Relaxed surfaces of BiInO4 (P2/c)

Miller indices refer to the conventional cell with roughly a = 4.9 Å, b = 5.9 Å, c = 5.4 Å, beta = 90.8°. A slab's termination, or an adsorbate's site, needn't be the most stable one. Unless it was free, the lattice is the bulk crystal's, which may come from another functional.

A (110) slab (6 Bi, 6 In and 24 O atoms), relaxed in r2SCAN+rVV10 with the first 14 atoms held:
36
Lattice="5.3744 0 0 0.139 7.6507 0 0 0 25.7384" pbc="T T F"
O 2.217 0.934 10.965
O 0.402 4.759 11.002
Bi 4.031 3.677 11.566
In 4.1 7.51 11.573
O 4.904 1.838 11.729
O 3.09 5.628 11.736
O 2.285 3.3 12.728
O 0.47 7.09 12.735
In 1.274 1.418 12.89
Bi 1.344 5.252 12.897
O 3.018 0.343 13.498
O 4.972 4.17 13.462
O 2.217 5.398 14.737
O 0.263 1.572 14.773
O 0.216 0.942 7.325
Bi 4.268 6.922 7.618
O 5.256 4.715 7.684
O 3.028 1.287 7.9
In 4.441 2.806 8.03
O 2.317 6.496 8.694
Bi 1.37 0.786 9.096
In 1.403 4.677 9.184
O 0.655 2.684 9.352
O 3.268 3.702 9.636
O 5.076 7.281 9.601
In 3.91 4.259 15.315
Bi 3.864 0.536 15.388
O 2.862 2.426 15.4
O 4.754 6.281 15.59
O 0.189 3.977 16.515
In 1.195 5.892 16.526
O 2.127 0.073 16.606
Bi 1.139 2.108 16.701
O 4.834 0.992 17.247
O 2.725 4.546 17.357
O 2.373 3.435 18.075

A (111) slab (8 Bi, 8 In and 32 O atoms), relaxed in r2SCAN+rVV10:
48
Lattice="7.4012 0 0 3.3975 6.8563 0 0 0 27.1952" pbc="T T F"
O 3.746 5.901 7.373
O 4.83 5.134 7.745
O 4.584 0.176 8.568
O 2.387 1.622 8.563
O 6.611 1.734 8.708
Bi 4.345 2.507 8.689
In 6.16 6.292 9.046
Bi 9.926 6.484 9.126
In 8.223 2.836 9.343
O 2.277 4.401 9.675
O 4.416 6.51 10.031
O 6.749 4.412 10.092
O 4.234 2.574 10.761
O 6.288 0.13 11.273
O 1.175 2.327 11.336
O 6.461 6.708 11.739
In 2.733 3.85 11.761
Bi 0.938 0.384 11.967
Bi 6.459 4.551 12.204
In 4.714 1.151 12.268
O 4.382 5.096 12.351
O 8.467 4.754 12.83
O 6.177 2.651 12.952
O 3.216 2.388 13.255
O 0.788 0.718 13.94
O 5.228 0.455 14.244
O 6.336 5.209 14.365
O 3.019 4.867 14.844
In 6.691 1.955 14.927
Bi 8.343 5.411 14.991
Bi 3.066 2.722 15.228
In 4.668 6.113 15.434
O 8.341 3.255 15.457
O 2.829 0.78 15.859
O 5.116 2.977 15.922
O 7.171 0.532 16.434
O 8.053 5.55 17.103
O 2.985 3.453 17.164
O 5.125 5.562 17.521
In 3.182 0.271 17.852
Bi 4.877 3.479 18.069
In 8.643 3.671 18.149
Bi 7.059 0.6 18.507
O 4.793 1.372 18.488
O 1.617 1.484 18.632
O 6.82 2.93 18.627
O 2.571 4.829 19.45
O 3.656 4.062 19.822

A (11-1) slab (8 Bi, 8 In and 32 O atoms), relaxed in r2SCAN+rVV10 with the first 18 atoms held:
48
Lattice="7.1964 0 0 -3.2865 6.9102 0 0 0 26.7633" pbc="T T F"
In 0.666 0.133 11.347
O 2.729 0.684 11.276
Bi -0.977 3.579 11.341
O 5.799 0.306 11.875
O 4.759 5.026 12.046
O 0.482 4.838 12.344
O 2.804 3.08 12.998
O 5.724 2.892 13.296
O 0.775 0.701 13.467
In 5.907 0.874 13.995
Bi 4.264 4.339 14.001
O 3.844 0.323 14.066
O 2.729 5.627 14.395
Bi 2.309 1.611 14.46
In 0.666 5.075 14.466
O -1.398 5.249 14.994
O 0.849 3.058 15.165
O 3.769 2.87 15.463
O 1.14 4.657 6.904
O 4.621 3.991 7.543
Bi 1.208 1.107 7.756
In -0.575 4.346 7.815
O -0.537 2.222 7.874
Bi 2.806 5.361 8.021
In 4.613 2.063 8.406
O 2.522 2.377 8.715
O 4.535 0.036 8.838
O -2.72 6.768 9.245
O -0.492 4.945 9.84
O 2.361 4.838 10.073
O 4.663 2.682 10.398
O 0.53 2.286 10.892
In 2.579 2.862 10.888
Bi 0.978 6.302 10.854
O 6.124 1.146 16.074
O 1.865 0.928 16.428
O 0.771 5.677 16.571
In -1.307 5.81 17.083
Bi 0.375 2.363 17.163
O 3.848 5.246 17.462
In 3.914 3.032 17.578
O -1.192 3.692 17.631
Bi 2.276 6.705 17.604
O 1.888 3.309 18.19
O 4.165 1.11 18.344
O -0.052 0.887 18.55
O 1.216 5.11 19.303
O -0.003 5.229 19.319

A (102) slab (20 Bi, 20 In and 80 O atoms), relaxed in r2SCAN+rVV10:
120
Lattice="11.3784 0 0 0 11.6882 0 0 0 26.1209" pbc="T T F"
Bi 7.213 1.454 7.327
Bi 1.524 4.39 7.327
O 5.479 5.997 7.951
O 11.168 11.536 7.951
O 5.49 0.443 8.064
O 0.183 2.813 8.106
O 5.872 3.031 8.106
O 11.179 5.401 8.064
O 10.68 8.282 8.216
O 4.991 9.25 8.216
O 2.476 0.765 8.332
O 8.165 5.079 8.332
O 2.126 6.447 8.28
O 7.815 11.085 8.28
O 9.248 8.311 8.46
O 3.559 9.221 8.46
In 4.107 1.92 8.648
In 9.796 3.924 8.648
O 8.623 2.116 8.679
O 2.934 3.728 8.679
In 4.025 7.068 8.843
In 9.714 10.465 8.843
Bi 0.733 1.077 9.284
Bi 6.422 4.767 9.284
Bi 0.422 6.897 9.468
Bi 6.112 10.635 9.468
O 10.113 0.481 10.454
O 4.424 5.364 10.454
O 10.047 6.326 10.523
O 4.358 11.207 10.523
In 8.533 7.79 10.604
O 4.338 8.138 10.627
O 10.027 9.394 10.627
In 2.844 9.742 10.604
O 4.322 2.419 10.661
O 10.011 3.425 10.661
O 6.868 6.476 10.688
O 1.178 11.057 10.688
O 6.752 0.596 10.783
In 8.474 1.873 10.779
In 2.785 3.971 10.779
O 1.063 5.248 10.783
O 1.445 8.103 10.818
O 7.134 9.429 10.818
O 1.359 2.261 10.91
O 7.048 3.583 10.91
Bi 5.146 6.783 11.898
Bi 10.835 10.749 11.898
Bi 5.033 1.035 11.951
Bi 10.722 4.809 11.951
O 8.615 8.115 12.739
O 2.926 9.417 12.739
O 8.59 2.286 12.84
O 2.901 3.558 12.84
O 3.168 0.632 12.929
O 8.857 5.212 12.929
O 3.176 6.449 12.853
O 8.865 11.084 12.853
In 1.543 7.793 13.048
In 7.233 9.739 13.048
In 1.476 1.949 13.073
In 7.165 3.895 13.073
O 11.23 6.476 13.192
O 5.541 11.056 13.192
O 11.221 0.604 13.268
O 5.532 5.24 13.268
O 5.807 8.13 13.281
O 0.118 9.402 13.281
O 5.783 2.271 13.382
O 0.094 3.573 13.382
Bi 9.251 0.939 14.223
Bi 3.562 4.905 14.223
Bi 9.365 6.879 14.17
Bi 3.676 10.653 14.17
O 1.66 8.105 15.211
O 7.35 9.427 15.211
O 1.575 2.259 15.303
O 7.264 3.585 15.303
O 7.645 6.44 15.338
In 5.924 7.717 15.342
In 0.235 9.815 15.342
O 1.956 11.092 15.338
O 7.53 0.631 15.433
O 1.841 5.213 15.433
In 5.865 1.946 15.517
O 10.06 2.294 15.494
O 4.371 3.55 15.494
In 0.176 3.898 15.517
O 10.076 8.263 15.46
O 4.387 9.269 15.46
O 4.35 0.482 15.598
O 10.039 5.363 15.598
O 4.285 6.325 15.667
O 9.974 11.208 15.667
Bi 2.597 1.053 16.653
Bi 8.286 4.791 16.653
Bi 2.286 6.921 16.837
Bi 7.976 10.611 16.837
In 10.372 1.224 17.278
In 4.683 4.62 17.278
O 5.775 7.96 17.442
O 0.086 9.572 17.442
In 10.291 7.764 17.473
In 4.602 9.768 17.473
O 5.149 2.467 17.661
O 10.838 3.377 17.661
O 0.893 0.603 17.841
O 6.582 5.241 17.841
O 0.543 6.609 17.788
O 6.233 10.924 17.788
O 3.717 2.438 17.905
O 9.407 3.406 17.905
O 2.836 8.657 18.015
O 8.526 8.875 18.015
O 8.908 6.287 18.057
O 3.218 11.245 18.057
O 8.919 0.153 18.17
O 3.23 5.691 18.17
Bi 7.184 7.298 18.793
Bi 1.495 10.234 18.793

A (13-1) slab (12 Bi, 12 In and 48 O atoms), relaxed in r2SCAN+rVV10:
72
Lattice="7.1964 0 0 -2.6632 12.5111 0 0 0 24.8144" pbc="T T F"
O 4.019 9.949 7.125
O 5.012 9.231 7.39
O 3.925 12.105 7.376
Bi -0.33 5.129 7.748
In 2.035 11.607 7.793
O 1.42 1.87 7.889
O 0.505 10.362 7.945
O 4.523 1.158 8.214
Bi 1.545 8.091 8.527
In 6.707 1.404 8.553
O 3.443 3.999 8.775
O 6.326 3.532 8.901
O 5.369 6.13 8.863
O 1.07 5.886 9.051
Bi 2.926 2.046 9.242
In 5.159 8.2 9.532
O 0.015 8.534 9.801
O 2.14 10.917 9.829
O 3.094 8.099 9.887
O -2.08 10.317 10.014
In 0.006 10.716 10.113
Bi 4.808 4.505 10.284
O 2.394 0.335 10.454
O 6.739 0.659 10.518
O 1.479 2.882 10.663
O 4.384 2.509 10.817
In 1.257 4.988 11.055
Bi 3.646 11.175 11.159
O 3.314 5.488 11.285
O -0.817 4.854 11.556
O 5.211 7.697 11.607
O 1.111 6.987 11.912
Bi 1.034 1.277 11.955
In 3.14 7.533 12.048
O 0.101 9.956 12.195
O 3.036 9.62 12.438
O 2.121 12.142 12.376
O -2.141 11.805 12.619
In 4.68 1.718 12.767
O 6.708 2.264 12.903
Bi -0.411 7.973 12.859
O 2.609 1.554 13.207
O 1.441 4.397 13.258
O 4.506 3.763 13.529
Bi 1.51 10.587 13.655
In -0.634 4.262 13.759
O 3.436 6.742 13.997
O -0.856 6.369 14.151
O 1.081 8.592 14.297
O -1.771 8.915 14.361
Bi 3.012 4.745 14.531
In -2.046 11.046 14.701
O 0.041 11.445 14.8
O 4.726 1.151 14.927
O 0.608 0.717 15.013
O 3.017 10.845 14.985
In 2.66 1.051 15.282
Bi 4.894 7.204 15.573
O -0.446 3.365 15.764
O 1.494 5.719 15.913
O 2.451 3.121 15.952
O 4.376 5.252 16.039
Bi 6.275 1.16 16.288
In 1.113 7.846 16.261
O 3.296 8.092 16.6
O -0.796 7.38 16.926
O 4.651 11.399 16.87
In 3.121 10.155 17.022
Bi 0.953 4.121 17.067
O 2.808 0.019 17.424
O 1.231 9.657 17.439
O 1.138 11.813 17.689

A (13-2) slab (14 Bi, 14 In and 56 O atoms), relaxed in r2SCAN+rVV10:
84
Lattice="9.4303 0 0 2.1908 10.8945 0 0 0 25.8403" pbc="T T F"
O 2.54 4.61 7.215
O 8.723 3.377 7.742
O 9.694 6.684 7.753
O 5.364 9.971 8.11
Bi 3.867 3.151 8.21
Bi 10.378 4.885 8.445
O 9.353 10.095 8.467
In 7.292 10.359 8.534
O 7.768 2.938 8.598
O 0.575 0.517 8.694
O 3.099 8.265 8.661
In 10.466 8.259 8.887
O 4.992 4.677 9.179
O 5.045 1.411 9.275
O 2.121 3.231 9.416
Bi 3.957 9.931 9.64
Bi 8.209 0.759 9.723
O 2.068 6.073 9.919
In 4.18 6.557 9.901
In 6.997 4.634 9.989
O 6.488 6.673 10.024
O 9.102 4.852 10.171
O 7.049 9.693 10.494
O 9.314 7.715 10.569
O 11.171 9.933 10.691
O 2.519 0.5 10.945
O 4.475 8.369 10.953
O 9.126 2.069 11.238
In 4.656 0.78 11.336
In 1.781 2.478 11.345
O 6.794 0.919 11.44
Bi 7.385 7.909 11.405
Bi 10.216 6.075 11.625
O 3.916 2.733 11.78
O 6.657 3.812 11.866
O 4.323 5.838 11.988
O 1.552 4.367 12.397
O 8.299 6.225 12.505
O 1.949 7.482 12.548
O 8.584 9.153 12.756
In 10.707 9.494 12.774
Bi 7.756 2.184 12.858
Bi 4.82 4.108 12.982
In 4.061 7.692 13.066
O 6.183 8.033 13.084
O 4.277 0.067 13.335
O 3.387 9.705 13.293
O 1.594 1.925 13.443
O 8.253 0.454 13.852
O 5.92 2.48 13.974
O 8.66 3.559 14.06
Bi 2.36 0.217 14.215
O 5.782 5.373 14.401
Bi 7.382 9.277 14.435
In 1.365 3.814 14.495
In 7.92 5.512 14.505
O 3.45 4.223 14.602
O 10.058 5.792 14.895
O 10.292 8.818 14.887
O 3.596 7.254 15.149
O 7.718 7.494 15.347
O 5.453 9.471 15.272
O 3.474 1.44 15.669
O 8.279 10.514 15.816
O 1.078 0.219 15.921
In 5.579 1.658 15.851
In 10.587 10.63 15.939
Bi 4.367 5.533 16.118
Bi 10.81 7.255 16.2
O 1.025 3.061 16.424
O 7.531 4.881 16.566
O 7.585 1.615 16.661
In 4.301 8.927 16.954
O 2.571 5.775 17.146
O 4.808 3.354 17.242
O 2.238 8.921 17.18
In 7.475 6.828 17.306
Bi 2.198 1.407 17.396
O 5.414 7.091 17.373
Bi 8.71 3.141 17.63
O 9.403 7.216 17.73
O 3.854 2.915 18.098
O 5.073 10.502 18.087
O 0.606 1.682 18.626

A (11-1) slab (8 Bi, 8 In and 32 O atoms), relaxed in r2SCAN+rVV10:
48
Lattice="7.1964 0 0 -3.2865 6.9102 0 0 0 26.2799" pbc="T T F"
O -0.531 5.026 7.256
O 2.438 4.89 7.48
O 4.659 2.661 7.586
O 0.634 2.232 8.153
In 2.694 2.934 8.228
Bi 1.002 6.096 8.272
O 2.791 0.671 8.353
Bi -1.008 3.507 8.581
In 0.76 0.153 8.778
O 5.834 0.32 9.128
O 4.755 5.039 9.392
O 0.453 4.746 9.754
O 2.819 3.056 10.355
O 5.715 2.864 10.59
O 0.804 0.734 10.83
O 3.835 0.317 11.348
In 5.907 0.86 11.299
Bi 4.289 4.332 11.325
O 2.744 5.627 11.707
Bi 2.343 1.628 11.843
In 0.678 5.075 11.828
O -1.391 5.222 12.358
O 0.852 3.059 12.519
O 3.787 2.887 12.833
O 6.073 1.095 13.447
O 1.811 0.922 13.761
O 0.768 5.67 13.922
Bi 0.321 2.354 14.437
In -1.301 5.817 14.452
O 3.829 5.265 14.573
O -1.172 3.665 14.932
In 3.953 3.121 14.981
Bi 2.285 6.56 14.955
O 1.859 3.248 15.45
O 4.145 1.118 15.69
O -0.156 0.926 15.925
O -1.077 6.147 16.526
O 1.818 5.853 16.887
O 4.026 3.661 17.152
In 1.904 3.829 17.502
Bi 3.672 0.475 17.699
O -0.128 3.311 17.927
Bi -1.626 4.797 18.008
In -0.031 1.048 18.052
O 2.03 1.75 18.127
O 5.201 1.32 18.694
O 4.136 6.002 18.8
O -0.093 5.866 19.024

A (10-2) slab (10 Bi, 10 In and 40 O atoms), relaxed in r2SCAN+rVV10:
60
Lattice="5.8441 0 0 0 11.1126 0 0 0 26.3998" pbc="T T F"
O 1.922 4.198 7.309
O 5.636 10.518 7.288
Bi 1.121 2.344 7.385
O 0.185 9.211 7.518
O 5.076 3.209 7.609
In 4.207 0.018 8.707
In 1.689 5.595 8.73
O 3.188 1.766 9.225
O 2.684 7.379 9.17
O 0.273 1.545 9.348
O 5.827 6.923 9.329
Bi 1.065 8.713 9.509
O 2.325 10.405 9.499
Bi 4.698 3.199 9.645
O 3.519 4.84 9.746
O 0.65 4.32 10.009
O 5.196 9.973 10.045
In 4.161 6.621 10.65
In 1.797 0.953 10.764
O 5.163 2.945 11.717
O 0.706 8.574 11.659
O 2.304 2.719 11.841
O 3.568 8.283 11.813
O 3.496 0.331 12.087
Bi 1.051 4.315 12.065
O 2.347 5.904 12.051
Bi 4.817 9.86 12.067
O 0.516 0.254 12.314
O 5.314 5.799 12.303
In 3.899 2.159 13.24
In 1.945 7.7 13.16
O 0.53 4.06 14.096
O 5.328 9.605 14.086
Bi 1.027 -0.001 14.333
O 3.497 3.955 14.348
Bi 4.793 5.544 14.334
O 2.348 9.528 14.313
O 2.276 1.576 14.587
O 3.54 7.14 14.558
O 5.138 1.285 14.741
O 0.681 6.914 14.683
In 4.047 8.906 15.636
In 1.683 3.238 15.749
O 5.194 5.539 16.391
O 0.649 10.999 16.355
O 2.325 5.019 16.653
Bi 1.146 6.66 16.754
Bi 4.779 1.146 16.89
O 3.519 10.567 16.901
O 0.017 2.936 17.071
O 5.571 8.314 17.052
O 3.16 2.48 17.23
O 2.656 8.093 17.175
In 4.155 4.264 17.67
In 1.637 9.841 17.693
O 0.768 6.65 18.791
O 5.659 0.649 18.881
Bi 4.724 7.515 19.015
O 3.922 5.661 19.09
O 0.208 10.453 19.112

A (120) slab (10 Bi, 10 In and 40 O atoms), relaxed in r2SCAN+rVV10 with the first 21 atoms held:
60
Lattice="5.3744 0 0 0.2781 11.4748 0 0 0 26.9218" pbc="T T F"
O 2.356 4.308 11.241
In 4.1 3.093 11.462
Bi 1.344 0.525 11.97
O 5.25 10.792 12.148
O 5.043 4.911 12.259
O 0.47 2.315 12.421
O 0.541 7.908 12.532
Bi 4.17 6.7 12.71
In 1.413 4.132 13.218
O 3.157 2.917 13.439
O 3.229 8.488 13.512
O 2.424 5.964 13.683
O 2.217 0.059 13.756
In 4.239 10.319 13.977
Bi 1.483 7.751 14.485
O 5.111 6.543 14.662
O 4.904 0.662 14.774
O 0.609 9.54 14.936
O 0.402 3.659 15.047
Bi 4.031 2.451 15.225
In 1.552 11.358 15.733
O 4.485 0.53 7.238
O 5.348 1.603 7.369
Bi 4.298 4.2 7.607
O 0.338 5.818 7.854
O 3.525 0.486 8.276
O 2.265 3.433 8.288
O 3.185 5.829 8.482
In 1.613 1.612 8.841
In 4.51 7.421 9.038
O 3.152 9.081 9.068
O 5.149 3.642 9.529
Bi 1.509 5.048 9.499
O 0.341 9.215 9.487
O 0.365 0.547 10.027
Bi 4.331 10.625 10.063
O 0.699 6.696 10.301
O 2.883 1.389 10.704
In 1.771 8.476 10.801
O 3.407 7.17 10.923
O 2.689 10.278 11.396
O 2.959 4.159 15.878
O 3.364 10.238 16.068
O 2.397 1.596 16.344
O 2.292 7.37 16.269
In 3.884 5.99 16.416
O 4.981 7.768 16.947
O 4.977 2.336 17.195
Bi 1.328 3.826 17.234
O 5.319 5.234 17.727
Bi 4.263 9.469 17.736
O 0.677 10.772 17.689
O 2.518 5.477 18.12
In 3.416 1.514 18.229
In 1.203 7.082 18.163
O 2.606 8.672 18.78
O 1.919 2.731 18.872
O 3.584 11.117 18.993
O 5.447 8.663 19.382
Bi 1.49 10.258 19.597

A (113) slab (14 Bi, 14 In and 56 O atoms), relaxed in r2SCAN+rVV10:
84
Lattice="7.6519 0 0 -2.0114 12.6323 0 0 0 26.0911" pbc="T T F"
O 5.044 5.814 7.346
O 4.983 10.685 7.346
O 5.025 9.405 7.829
O 0.726 1.157 7.931
O -0.302 3.903 8.093
O -0.186 7.86 8.215
Bi 2.433 11.461 8.333
In -0.709 5.872 8.417
Bi 3.556 5.319 8.596
O 0.306 10.804 8.619
In -1.44 11.906 8.684
O 2.818 3.23 8.807
O 1.668 5.869 9.103
O 2.46 9.485 9.1
Bi 0.698 2.654 9.306
O 3.88 0.337 9.675
O 4.98 4.385 9.835
Bi 0.449 8.993 9.775
O 4.427 11.428 9.843
In 4.464 2.351 9.943
In 4.357 9.049 9.901
O 4.215 6.904 9.996
O 6.466 1.744 10.261
O -0.654 6.177 10.52
O 1.079 0.27 10.615
O -1.374 9.193 10.768
O 0.808 3.623 11.16
In 1.345 5.728 11.247
O 1.519 7.85 11.238
O 1.031 10.467 11.427
Bi 6.841 0.049 11.523
Bi 5.241 5.761 11.481
In 0.948 12.589 11.585
O 3.366 2.117 11.705
O 3.878 9.421 11.966
O 3.246 5.148 12.083
O 3.01 12.488 12.412
O 5.582 3.923 12.494
Bi 2.024 9.239 12.798
In 5.779 9.251 12.927
O 5.841 11.35 12.924
O 5.357 7.119 12.996
O 0.284 5.513 13.095
O -0.2 1.282 13.167
In -0.138 3.381 13.164
Bi 3.616 3.394 13.293
O 0.058 8.709 13.597
O 2.631 0.145 13.679
O 2.394 7.485 14.008
O 1.762 3.212 14.125
O 2.275 10.515 14.386
In 4.693 0.043 14.507
Bi 0.4 6.871 14.61
Bi -1.2 12.584 14.568
O 4.609 2.165 14.664
In 4.295 6.904 14.844
O 4.121 4.782 14.853
O 4.833 9.009 14.931
O 7.014 3.439 15.323
O 4.562 12.362 15.476
O 6.295 6.455 15.571
O -0.826 10.888 15.83
O 1.426 5.728 16.095
In 1.176 10.281 16.148
O 1.214 1.205 16.248
In 1.283 3.583 16.19
Bi 5.191 3.639 16.316
O 0.66 8.247 16.256
O 1.761 12.295 16.416
Bi 4.942 9.978 16.785
O 3.18 3.148 16.991
O 3.972 6.763 16.988
O 2.823 9.402 17.284
In 7.081 0.726 17.407
O 5.335 1.829 17.472
Bi 2.084 7.313 17.495
In 6.35 6.76 17.674
Bi 3.208 1.171 17.758
O 5.826 4.773 17.876
O 5.942 8.73 17.998
O 4.914 11.475 18.16
O 0.616 3.227 18.262
O 0.657 1.947 18.745
O 0.597 6.818 18.745

A (113) slab (14 Bi, 14 In and 56 O atoms), relaxed in r2SCAN+rVV10:
84
Lattice="7.6519 0 0 -2.0114 12.6323 0 0 0 26.0911" pbc="T T F"
O 5.075 5.841 7.349
O 5.058 10.647 7.328
O 5.01 9.383 7.811
O 0.724 1.153 7.926
O -0.306 3.899 8.097
O -0.183 7.875 8.217
Bi 2.424 11.464 8.336
In -0.688 5.877 8.417
Bi 3.563 5.328 8.578
O 0.316 10.803 8.623
In -1.425 11.91 8.695
O 2.816 3.224 8.808
O 1.663 5.863 9.106
O 2.466 9.487 9.104
Bi 0.707 2.655 9.301
O 3.878 0.335 9.677
O 4.974 4.389 9.833
Bi 0.457 8.99 9.783
O 4.431 11.422 9.828
In 4.465 2.354 9.94
In 4.358 9.049 9.91
O 4.211 6.909 9.995
O 6.466 1.739 10.26
O -0.652 6.185 10.521
O 1.081 0.268 10.618
O -1.372 9.206 10.765
O 0.805 3.621 11.16
In 1.346 5.724 11.248
O 1.525 7.849 11.241
O 1.032 10.465 11.429
Bi 6.841 0.046 11.521
Bi 5.239 5.764 11.476
In 0.949 12.588 11.587
O 3.369 2.114 11.703
O 3.88 9.43 11.97
O 3.245 5.148 12.085
O 3.009 12.48 12.41
O 5.58 3.924 12.494
Bi 2.026 9.237 12.804
In 5.781 9.253 12.93
O -1.808 11.352 12.923
O 5.354 7.122 12.993
O 0.286 5.51 13.099
O -0.204 1.28 13.168
In -0.14 3.379 13.161
Bi 3.614 3.395 13.287
O 0.06 8.708 13.597
O 2.631 0.152 13.681
O 2.396 7.484 14.006
O 1.761 3.203 14.121
O 2.271 10.518 14.388
In 4.692 0.044 14.504
Bi 0.401 6.869 14.615
Bi -1.2 12.586 14.57
O 4.608 2.167 14.663
O 4.116 4.783 14.85
In 4.295 6.908 14.843
O 4.835 9.012 14.931
O 7.012 3.427 15.327
O 4.559 12.364 15.473
O 6.293 6.448 15.57
O -0.825 10.893 15.831
O 1.43 5.723 16.096
In 1.283 3.584 16.181
In 1.175 10.279 16.151
O 1.209 1.21 16.263
Bi 5.184 3.642 16.308
O 0.667 8.243 16.258
O 1.762 12.298 16.414
Bi 4.934 9.977 16.79
O 3.174 3.145 16.987
O 3.978 6.769 16.985
O 2.824 9.408 17.283
In 7.066 0.722 17.396
O 5.325 1.829 17.468
Bi 2.078 7.304 17.513
In 6.328 6.755 17.674
Bi 3.217 1.169 17.755
O 5.824 4.757 17.874
O 5.946 8.733 17.995
O 4.916 11.479 18.165
O 0.631 3.249 18.28
O 0.566 6.791 18.742
O 0.582 1.985 18.763

A (031) slab (12 Bi, 12 In and 48 O atoms), relaxed in r2SCAN+rVV10 with the first 26 atoms held:
72
Lattice="4.9395 0 0 -0.4538 17.1437 0 0 0 24.939" pbc="T T F"
O 3.723 2.68 10.384
O 0.914 7.421 10.893
O 0.989 4.508 11.047
Bi 4.675 9.19 11.042
In 2.129 12.012 11.139
O 3.162 16.756 11.145
O 3.238 13.828 11.342
O 1.248 1.324 11.766
In 2.356 3.14 11.968
O 0.869 15.539 11.962
Bi 4.75 5.962 12.065
O 3.496 10.643 12.061
O 3.572 7.73 12.215
O 0.762 12.472 12.724
O 0.838 9.559 12.878
Bi 4.524 14.24 12.874
O 3.465 4.663 12.977
In 1.978 17.062 12.971
O 3.541 1.735 13.173
O 1.096 6.374 13.597
O 1.172 3.446 13.794
In 2.205 8.19 13.799
Bi 4.599 11.012 13.897
O 3.345 15.694 13.892
O 3.421 12.781 14.046
O 1.065 0.379 14.555
O 2.138 8.755 6.793
O 0.717 14.253 7.095
O 2.543 7.551 7.17
Bi -0.403 16.025 7.336
O 0.613 11.3 7.387
O 3.599 3.926 7.631
O 1.126 5.801 8.206
In 2.177 10.263 8.292
In 2.813 2.25 8.38
Bi -0.139 12.893 8.374
O 3.736 0.47 8.474
O 3.42 14.674 8.475
O 0.875 2.354 8.877
Bi 0.025 4.387 9.094
O 0.709 16.541 9.116
O 3.235 11.817 9.182
In 2.348 6.994 9.341
O 3.403 8.818 9.433
O 0.931 13.419 10.01
O 1.058 10.448 10.118
In 2.101 15.205 10.112
Bi 0.002 0.835 10.237
O 3.652 5.639 10.215
Bi 4.786 2.223 14.702
O 0.682 14.563 14.724
In 2.233 4.997 14.827
O 3.277 9.754 14.821
O 3.403 6.783 14.929
O 0.932 11.384 15.506
In 1.987 13.208 15.598
O 3.625 3.661 15.823
O 1.099 8.386 15.757
Bi 4.309 15.815 15.845
O 3.913 0.705 16.061
O 1.052 2.588 16.465
O 0.914 5.528 16.464
In 1.975 0.808 16.559
Bi 4.474 7.309 16.565
In 2.158 9.939 16.647
O 3.209 14.401 16.733
O 0.735 16.276 17.308
Bi 4.737 4.177 17.603
O 3.721 8.902 17.552
O 3.618 5.949 17.844
O 1.791 12.651 17.769
O 2.196 11.447 18.146

A (010) slab (4 Bi, 4 In and 16 O atoms), relaxed in r2SCAN+rVV10:
24
Lattice="4.9395 0 0 -0.1513 5.3723 0 0 0 24.9649" pbc="T T F"
O 3.627 2.929 7.192
O 1.085 5.129 7.192
In 2.432 1.343 7.851
Bi -0.113 4.029 8.451
O 3.786 0.315 9.026
O 1.077 2.372 9.026
O 3.725 3.034 10.114
O 0.988 5.024 10.114
Bi -0.038 1.343 10.624
In 2.356 4.029 11.436
O 3.613 0.425 11.907
O 1.251 2.262 11.907
O 3.537 3.111 13.058
O 1.175 4.948 13.058
In 2.432 1.343 13.529
Bi -0.113 4.029 14.341
O 3.8 0.348 14.85
O 1.063 2.338 14.85
O 3.711 3.001 15.939
O 1.002 5.058 15.939
Bi -0.038 1.343 16.514
In 2.356 4.029 17.114
O 3.703 0.243 17.773
O 1.161 2.443 17.773
